Relaxed structures: Pm-3m HoTl(111) on P21/c ZrO2(110)

5 cells of HoTl(111) on 3 of ZrO2(110), with [10-1] along [001]; the film is strained by +0.8% and −4.4% in the plane and +2.2% along its normal. The learned potential PET-MAD placed the film on the substrate, for up to three pairs of terminations. DFT then relaxed up to 6 Å on each side of the interface, with the rest of the substrate held and the rest of the film rigid, and the same atoms of each slab alone.

The interface (30 Ho, 120 O, 30 Tl and 60 Zr atoms), relaxed in r2SCAN+rVV10:
240
Lattice="5.3182 0 0 -2.4919 21.8386 0 0 0 44.8" pbc="T T F"
O 2.781 4.173 7.002
O 1.95 11.453 7.002
O 1.119 18.732 7.002
O 0.261 4.269 7.057
O 3.083 7.166 7.132
O -0.569 11.549 7.057
O 2.252 14.445 7.132
O -1.4 18.828 7.057
O 1.421 21.725 7.132
O 1.305 0.494 7.338
O 0.474 7.774 7.338
O -0.357 15.053 7.338
Zr 1.434 2.585 7.376
Zr 0.604 9.865 7.376
Zr -0.227 17.144 7.376
Zr 1.537 5.926 7.503
Zr 0.707 13.206 7.503
Zr -0.124 20.485 7.503
O -0.242 2.266 8.497
O -1.073 9.546 8.497
O -1.904 16.825 8.497
Zr 4.104 4.085 8.63
Zr 3.273 11.365 8.63
Zr 2.443 18.644 8.63
Zr 4.939 0.221 8.783
Zr 4.108 7.501 8.783
Zr 3.278 14.78 8.783
O 2.435 2.708 9.027
O 1.604 9.987 9.027
O 0.774 17.267 9.027
O 0.057 5.817 9.093
O -0.774 13.097 9.093
O -1.605 20.376 9.093
O 2.694 5.721 9.209
O 1.864 13.001 9.209
O 1.033 20.28 9.209
O 1.086 0.74 10.638
O 3.739 0.65 10.557
O 2.908 7.93 10.557
O 0.255 8.019 10.638
O 2.077 15.209 10.557
O -0.575 15.299 10.638
O 4.097 3.644 10.727
O 3.266 10.924 10.727
O 2.436 18.203 10.727
Zr 1.443 6.253 10.868
Zr 0.613 13.533 10.868
Zr -0.218 20.812 10.868
Zr 2.371 2.401 11.072
Zr 1.54 9.68 11.072
Zr 0.71 16.96 11.072
O 1.438 4.216 11.311
O 0.607 11.496 11.311
O -0.224 18.775 11.311
O -0.305 5.966 12.04
O -1.136 13.246 12.04
O -1.966 20.525 12.04
Zr 4.959 0.512 12.349
Zr 4.128 7.791 12.349
Zr 3.298 15.071 12.349
Zr -0.304 3.964 12.542
Zr -1.135 11.244 12.542
Zr -1.966 18.523 12.542
O 2.354 6.591 12.648
O 1.523 13.871 12.648
O 0.693 21.151 12.648
O 0.927 2.185 12.756
O 3.587 2.24 12.809
O 0.097 9.465 12.756
O 2.756 9.519 12.809
O -0.734 16.744 12.756
O 1.925 16.799 12.809
O 3.727 4.419 14.203
O 2.897 11.699 14.203
O 2.066 18.978 14.203
O 1.068 4.474 14.256
O 0.237 11.753 14.256
O -0.593 19.033 14.256
O 4.96 0.068 14.364
O 4.129 7.347 14.364
O 3.299 14.627 14.364
Zr 2.3 2.695 14.47
Zr 1.469 9.974 14.47
Zr 0.639 17.254 14.47
Zr 2.355 6.147 14.663
Zr 1.524 13.427 14.663
Zr 0.693 20.706 14.663
O 2.301 0.693 14.972
O 1.47 7.972 14.972
O 0.639 15.252 14.972
O 0.525 2.43 15.678
O -0.305 9.709 15.678
O -1.136 16.989 15.678
Zr -0.359 4.255 15.987
Zr -1.19 11.535 15.987
Zr -2.02 18.814 15.987
Zr 0.526 0.428 16.18
Zr -0.304 7.707 16.18
Zr -1.135 14.987 16.18
O 3.184 3.055 16.286
O 2.354 10.335 16.286
O 1.523 17.614 16.286
O 0.927 5.928 16.395
O 3.587 5.983 16.448
O 0.097 13.208 16.395
O 2.756 13.263 16.448
O -0.734 20.487 16.395
O 1.925 20.542 16.448
O 4.558 0.883 17.841
O 3.727 8.162 17.841
O 2.897 15.442 17.841
O 1.899 0.938 17.894
O 1.068 8.217 17.894
O 0.237 15.496 17.894
O -0.358 3.811 18.003
O -1.189 11.09 18.003
O -2.02 18.37 18.003
Zr 2.3 6.438 18.109
Zr 1.469 13.717 18.109
Zr 0.639 20.997 18.109
Zr 3.185 2.611 18.302
Zr 2.355 9.89 18.302
Zr 1.524 17.17 18.302
O 2.301 4.436 18.61
O 1.47 11.716 18.61
O 0.639 18.995 18.61
O 0.468 6.163 19.231
O -1.161 20.724 19.29
O -0.292 13.462 19.355
Zr 0.465 0.727 19.62
Zr -0.356 7.986 19.64
Zr -1.19 15.289 19.64
Zr 0.528 4.171 19.788
Zr -0.294 11.44 19.805
Zr -1.13 18.736 19.809
O 2.363 14.077 19.932
O 1.764 2.38 20.007
O 3.097 6.907 19.976
O 0.095 16.938 20.043
O 1.474 21.39 19.955
O 4.42 2.454 20.086
O 0.95 9.653 20.08
O 3.583 9.736 20.119
O 2.744 17.032 20.105
O 1.854 4.708 21.418
O 4.516 4.674 21.375
O 3.735 11.904 21.439
O 1.084 11.912 21.515
O 0.223 19.135 21.528
O 2.893 19.23 21.469
O 0.514 0.263 21.614
O -0.257 7.484 21.606
Zr 3.098 2.972 21.715
O -1.255 14.988 21.688
Zr 2.311 10.19 21.782
Zr 1.479 17.474 21.779
Zr 2.398 13.664 21.945
Zr 3.221 6.356 21.959
Zr 1.558 20.945 21.973
O 1.406 15.452 22.287
O 3.257 1.023 22.351
O 2.595 8.322 22.671
O 1.231 2.621 22.804
Zr 0.377 4.412 23.138
O 0.329 9.817 23.121
Zr -0.328 11.74 23.175
Zr -1.229 19.112 23.235
Zr 1.482 0.652 23.378
O -0.199 17.246 23.357
O 0.091 20.714 23.439
O 3.747 3.652 23.541
Zr 0.685 7.682 23.46
Zr -0.232 15.044 23.526
O 1.824 5.861 23.595
O 1.025 13.316 23.643
O 3.711 13.462 23.63
O 2.356 17.944 23.569
O 4.466 6.168 23.715
O 3.015 10.905 23.657
O 2.857 20.859 23.749
Ho 3.786 9.27 24.907
Ho 3.118 5.05 25.186
Ho 1.031 17.544 25.238
Ho 2.503 12.668 25.289
Ho 2.491 21.344 25.843
Tl 0.061 2.689 26.001
Tl 1.529 7.73 26.334
Tl 3.222 15.721 26.255
Tl -0.104 20.074 26.549
Tl -0.153 11.484 26.596
Ho 2.607 1.473 27.405
Ho 0.419 14.596 27.516
Ho 0.182 5.414 27.721
Ho 2.827 18.552 27.817
Ho 2.533 10.231 27.923
Tl 3.011 13.201 28.638
Tl 2.812 4.239 28.71
Tl -0.165 8.643 28.677
Tl 0.18 17.374 28.805
Tl 2.764 21.74 28.86
Ho 2.632 7.213 29.712
Ho 0.068 2.794 29.842
Ho 0.148 20.421 29.845
Ho 0.164 11.715 29.877
Ho 2.824 15.96 29.951
Tl 2.695 1.507 30.998
Tl 0.07 5.875 30.998
Tl 2.762 10.242 30.998
Tl 0.137 14.61 30.998
Tl 2.829 18.978 30.998
Ho 0.025 0.051 32.099
Ho 2.718 4.419 32.099
Ho 0.092 8.787 32.099
Ho 2.785 13.154 32.099
Ho 0.159 17.522 32.099
Tl 0.056 3.017 33.239
Tl 2.749 7.385 33.239
Tl 0.123 11.753 33.239
Tl 2.815 16.12 33.239
Tl 0.19 20.488 33.239
Ho 2.707 1.586 34.331
Ho 0.081 5.954 34.331
Ho 2.774 10.322 34.331
Ho 0.148 14.689 34.331
Ho 2.841 19.057 34.331
Tl 0.044 0.158 35.686
Tl 2.736 4.525 35.686
Tl 0.111 8.893 35.686
Tl 2.803 13.261 35.686
Tl 0.178 17.628 35.686
Ho 0.077 3.109 36.639
Ho 2.769 7.477 36.639
Ho 0.144 11.845 36.639
Ho 2.836 16.212 36.639
Ho 0.21 20.58 36.639
Tl 2.735 1.707 37.605
Tl 0.109 6.075 37.605
Tl 2.802 10.443 37.605
Tl 0.176 14.81 37.605
Tl 2.868 19.178 37.605

The strained slab of Pm-3m HoTl(111) alone (30 Ho and 30 Tl atoms), relaxed in r2SCAN+rVV10:
60
Lattice="5.3182 0 0 -2.4919 21.8386 0 0 0 25.6" pbc="T T F"
Ho 2.709 4.179 6.887
Ho 0.084 8.547 6.887
Ho 2.776 12.915 6.887
Ho 0.151 17.282 6.887
Ho 2.843 21.65 6.887
Tl 0.046 2.776 7.416
Tl 2.739 7.144 7.416
Tl 0.113 11.511 7.416
Tl 2.806 15.879 7.416
Tl 0.18 20.247 7.416
Ho 2.698 1.31 8.809
Ho 0.072 5.678 8.809
Ho 2.765 10.045 8.809
Ho 0.139 14.413 8.809
Ho 2.832 18.781 8.809
Tl 2.727 4.273 10.013
Tl 0.102 8.641 10.013
Tl 2.794 13.008 10.013
Tl 0.168 17.376 10.013
Tl -2.457 21.744 10.013
Ho 0.068 2.856 11.072
Ho 2.76 7.223 11.072
Ho 0.135 11.591 11.072
Ho 2.827 15.959 11.072
Ho 0.202 20.326 11.072
Tl 2.731 1.475 12.2
Tl 0.105 5.843 12.2
Tl 2.798 10.21 12.2
Tl 0.172 14.578 12.2
Tl 2.865 18.946 12.2
Ho 0.061 0.019 13.301
Ho 2.753 4.387 13.301
Ho 0.128 8.754 13.301
Ho 2.82 13.122 13.301
Ho 0.194 17.49 13.301
Tl 0.092 2.985 14.442
Tl 2.784 7.353 14.442
Tl 0.158 11.72 14.442
Tl 2.851 16.088 14.442
Tl 0.225 20.456 14.442
Ho 2.742 1.554 15.534
Ho 0.117 5.922 15.534
Ho 2.809 10.29 15.534
Ho 0.183 14.657 15.534
Ho 2.876 19.025 15.534
Tl 0.08 0.125 16.889
Tl 2.772 4.493 16.889
Tl 0.146 8.861 16.889
Tl 2.839 13.229 16.889
Tl 0.213 17.596 16.889
Ho 0.112 3.077 17.841
Ho 2.805 7.445 17.841
Ho 0.179 11.812 17.841
Ho 2.872 16.18 17.841
Ho 0.246 20.548 17.841
Tl 2.77 1.675 18.807
Tl 0.145 6.043 18.807
Tl 2.837 10.41 18.807
Tl 0.212 14.778 18.807
Tl 2.904 19.146 18.807

The interface (30 Ho, 120 O, 30 Tl and 60 Zr atoms), relaxed in r2SCAN+rVV10:
240
Lattice="5.3182 0 0 -2.4919 21.8386 0 0 0 44.8" pbc="T T F"
O 2.781 4.173 6.928
O 1.95 11.453 6.928
O 1.119 18.732 6.928
O 0.261 4.269 6.982
O -0.569 11.549 6.982
O -1.4 18.828 6.982
O 3.083 7.166 7.058
O 2.252 14.445 7.058
O 1.421 21.725 7.058
O 1.305 0.494 7.264
Zr 1.434 2.585 7.301
O 0.474 7.774 7.264
Zr 0.604 9.865 7.301
O -0.357 15.053 7.264
Zr -0.227 17.144 7.301
Zr 1.537 5.926 7.428
Zr 0.707 13.206 7.428
Zr -0.124 20.485 7.428
O -0.242 2.266 8.422
O -1.073 9.546 8.422
O -1.904 16.825 8.422
Zr 4.104 4.085 8.555
Zr 3.273 11.365 8.555
Zr 2.443 18.644 8.555
Zr 4.939 0.221 8.709
Zr 4.108 7.501 8.709
Zr 3.278 14.78 8.709
O 2.435 2.708 8.952
O 0.057 5.817 9.018
O 1.604 9.987 8.952
O -0.774 13.097 9.018
O 0.774 17.267 8.952
O -1.605 20.376 9.018
O 2.694 5.721 9.134
O 1.864 13.001 9.134
O 1.033 20.28 9.134
O 3.739 0.65 10.482
O 2.908 7.93 10.482
O 2.077 15.209 10.482
O 1.086 0.74 10.563
O 0.255 8.019 10.563
O -0.575 15.299 10.563
O 4.097 3.644 10.652
O 3.266 10.924 10.652
O 2.436 18.203 10.652
Zr 1.443 6.253 10.793
Zr 0.613 13.533 10.793
Zr -0.218 20.812 10.793
Zr 2.371 2.401 10.997
Zr 1.54 9.68 10.997
Zr 0.71 16.96 10.997
O 1.438 4.216 11.236
O 0.607 11.496 11.236
O -0.224 18.775 11.236
O -0.305 5.966 11.966
O -1.136 13.246 11.966
O -1.966 20.525 11.966
Zr 4.959 0.512 12.274
Zr 4.128 7.791 12.274
Zr 3.298 15.071 12.274
Zr -0.304 3.964 12.467
Zr -1.135 11.244 12.467
Zr -1.966 18.523 12.467
O 2.354 6.591 12.573
O 1.523 13.871 12.573
O 0.693 21.151 12.573
O 0.927 2.185 12.682
O 3.587 2.24 12.735
O 0.097 9.465 12.682
O 2.756 9.519 12.735
O -0.734 16.744 12.682
O 1.925 16.799 12.735
O 3.727 4.419 14.128
O 2.897 11.699 14.128
O 2.066 18.978 14.128
O 1.068 4.474 14.181
O 0.237 11.753 14.181
O -0.593 19.033 14.181
O 4.96 0.068 14.29
O 4.129 7.347 14.29
O 3.299 14.627 14.29
Zr 2.3 2.695 14.396
Zr 1.469 9.974 14.396
Zr 0.639 17.254 14.396
Zr 2.355 6.147 14.588
Zr 1.524 13.427 14.588
Zr 0.693 20.706 14.588
O 2.301 0.693 14.897
O 1.47 7.972 14.897
O 0.639 15.252 14.897
O 0.525 2.43 15.604
O -0.305 9.709 15.604
O -1.136 16.989 15.604
Zr -0.359 4.255 15.913
Zr -1.19 11.535 15.913
Zr -2.02 18.814 15.913
Zr 0.526 0.428 16.105
Zr -0.304 7.707 16.105
Zr -1.135 14.987 16.105
O 3.184 3.055 16.212
O 2.354 10.335 16.212
O 1.523 17.614 16.212
O 0.927 5.928 16.32
O 0.097 13.208 16.32
O -0.734 20.487 16.32
O 3.587 5.983 16.373
O 2.756 13.263 16.373
O 1.925 20.542 16.373
O 1.899 0.938 17.819
O 4.558 0.883 17.766
O 1.068 8.217 17.819
O 3.727 8.162 17.766
O 2.897 15.442 17.766
O 0.237 15.496 17.819
O -0.358 3.811 17.928
O -1.189 11.09 17.928
O -2.02 18.37 17.928
Zr 2.3 6.438 18.034
Zr 1.469 13.717 18.034
Zr 0.639 20.997 18.034
Zr 3.185 2.611 18.227
Zr 2.355 9.89 18.227
Zr 1.524 17.17 18.227
O 2.301 4.436 18.536
O 1.47 11.716 18.536
O 0.639 18.995 18.536
O 0.52 6.167 19.235
O -0.335 13.446 19.2
O -1.124 20.745 19.262
Zr -0.362 8.013 19.528
Zr 0.469 0.716 19.552
Zr -1.196 15.277 19.558
Zr 0.536 4.169 19.744
Zr -0.3 11.449 19.718
Zr -1.133 18.713 19.729
O 3.164 6.808 19.865
O 0.938 9.661 19.949
O 2.312 14.114 19.864
O 1.543 21.346 19.855
O 1.768 2.391 19.994
O 4.421 2.455 20.009
O 3.584 9.722 20.014
O 0.098 16.943 19.956
O 2.743 16.998 20.032
O 3.702 11.905 21.336
O 2.888 19.195 21.332
O 4.587 4.627 21.411
O 1.039 11.967 21.388
O 0.212 19.226 21.428
O 1.938 4.616 21.527
O -0.328 7.55 21.522
O 0.398 0.408 21.602
O -1.169 14.78 21.551
Zr 3.203 2.893 21.708
Zr 2.279 10.217 21.687
Zr 1.432 17.458 21.718
Zr 3.24 6.357 21.88
Zr 2.347 13.64 21.867
Zr 1.558 20.87 21.879
O 3.097 0.838 22.17
O 2.396 8.251 22.263
O 1.487 15.47 22.29
O 0.431 9.896 22.788
O -0.46 17.103 22.79
Zr -0.432 11.709 23.077
Zr -1.222 18.956 23.111
Zr 0.547 4.437 23.246
O 1.701 2.656 23.301
Zr 0.583 7.869 23.291
Zr 1.421 0.485 23.352
Zr -0.31 15.097 23.411
O 4.275 3.139 23.46
O 2.971 10.9 23.55
O 0.915 13.26 23.549
O 2.082 18.241 23.519
O 1.878 6.186 23.612
O 4.532 6.212 23.582
O 3.613 13.458 23.606
O 0.144 20.569 23.612
O 2.85 20.731 23.613
Ho 2.33 12.355 25.104
Ho 1.565 19.753 25.17
Ho 3.191 2.704 25.27
Ho 3.318 6.259 25.418
Tl 2.166 15.683 25.421
Tl -0.453 9.003 25.936
Tl -0.869 17.84 25.985
Tl 0.36 0.968 26.116
Tl 0.726 4.607 26.221
Tl -0.394 11.876 26.992
Ho -0.465 14.925 27.057
Tl -0.873 20.575 27.632
Tl 1.715 7.628 27.849
Tl 4.61 3.045 28.23
Tl 2.167 16.334 28.297
Ho 4.241 0.011 28.758
Ho 2.133 13.044 28.778
Ho 2.003 4.62 29.008
Ho -0.875 9.113 28.971
Ho -0.53 17.893 29.082
Tl 1.677 1.535 30.051
Tl -0.693 6.082 30.078
Tl 1.85 10.373 30.115
Tl -0.644 14.676 30.169
Tl 2.077 19.174 30.198
Ho 4.524 3.054 31.247
Ho 1.899 7.422 31.247
Ho -0.727 11.79 31.247
Ho 1.966 16.158 31.247
Ho -0.66 20.525 31.247
Tl 4.502 0.143 32.348
Tl 1.877 4.51 32.348
Tl -0.749 8.878 32.348
Tl 1.943 13.246 32.348
Tl -0.682 17.614 32.348
Ho 1.846 1.541 33.485
Ho 4.539 5.908 33.485
Ho 1.913 10.276 33.485
Ho -0.712 14.644 33.485
Ho 1.98 19.012 33.485
Tl 4.507 2.944 34.563
Tl 1.881 7.311 34.563
Tl -0.744 11.679 34.563
Tl 1.948 16.047 34.563
Tl -0.678 20.415 34.563
Ho 1.854 4.357 35.757
Ho -0.772 8.725 35.757
Ho 1.921 13.093 35.757
Ho -0.705 17.46 35.757
Ho 1.987 21.828 35.757
Tl 1.83 1.435 37.14
Tl 4.522 5.802 37.14
Tl 1.896 10.17 37.14
Tl -0.729 14.538 37.14
Tl 1.963 18.905 37.14
Ho 4.491 2.845 37.748
Ho 1.866 7.212 37.748
Ho -0.76 11.58 37.748
Ho 1.932 15.948 37.748
Ho -0.693 20.315 37.748

The strained slab of Pm-3m HoTl(111) alone (30 Ho and 30 Tl atoms), relaxed in r2SCAN+rVV10:
60
Lattice="5.3182 0 0 -2.4919 21.8386 0 0 0 25.6" pbc="T T F"
Tl 4.495 0.31 6.969
Tl 1.87 4.677 6.969
Tl -0.756 9.045 6.969
Tl 1.937 13.413 6.969
Tl -0.689 17.781 6.969
Ho 1.839 1.71 7.926
Ho 4.532 6.078 7.926
Ho 1.906 10.446 7.926
Ho -0.719 14.813 7.926
Ho 1.973 19.181 7.926
Tl 4.502 3.126 8.87
Tl 1.876 7.494 8.87
Tl -0.749 11.861 8.87
Tl 1.943 16.229 8.87
Tl -0.683 20.597 8.87
Ho 4.475 0.183 10.183
Ho 1.849 4.551 10.183
Ho -0.776 8.919 10.183
Ho 1.916 13.287 10.183
Ho -0.71 17.654 10.183
Tl 1.824 1.618 11.214
Tl 4.517 5.986 11.214
Tl 1.891 10.354 11.214
Tl -0.734 14.722 11.214
Tl 1.958 19.089 11.214
Ho 4.483 3.024 12.303
Ho 1.858 7.392 12.303
Ho -0.768 11.759 12.303
Ho 1.924 16.127 12.303
Ho -0.701 20.495 12.303
Tl 4.461 0.112 13.405
Tl 1.835 4.48 13.405
Tl -0.79 8.848 13.405
Tl 1.902 13.215 13.405
Tl -0.724 17.583 13.405
Ho 1.805 1.51 14.542
Ho 4.498 5.878 14.542
Ho 1.872 10.245 14.542
Ho -0.754 14.613 14.542
Ho 1.939 18.981 14.542
Tl 4.466 2.913 15.62
Tl 1.84 7.281 15.62
Tl -0.786 11.649 15.62
Tl 1.907 16.016 15.62
Tl -0.719 20.384 15.62
Ho 1.812 4.326 16.814
Ho -0.813 8.694 16.814
Ho 1.879 13.062 16.814
Ho -0.747 17.43 16.814
Ho 1.946 21.797 16.814
Tl 1.788 1.404 18.197
Tl 4.481 5.772 18.197
Tl 1.855 10.139 18.197
Tl -0.771 14.507 18.197
Tl 1.922 18.875 18.197
Ho 4.45 2.814 18.804
Ho 1.824 7.181 18.804
Ho -0.801 11.549 18.804
Ho 1.891 15.917 18.804
Ho -0.735 20.285 18.804
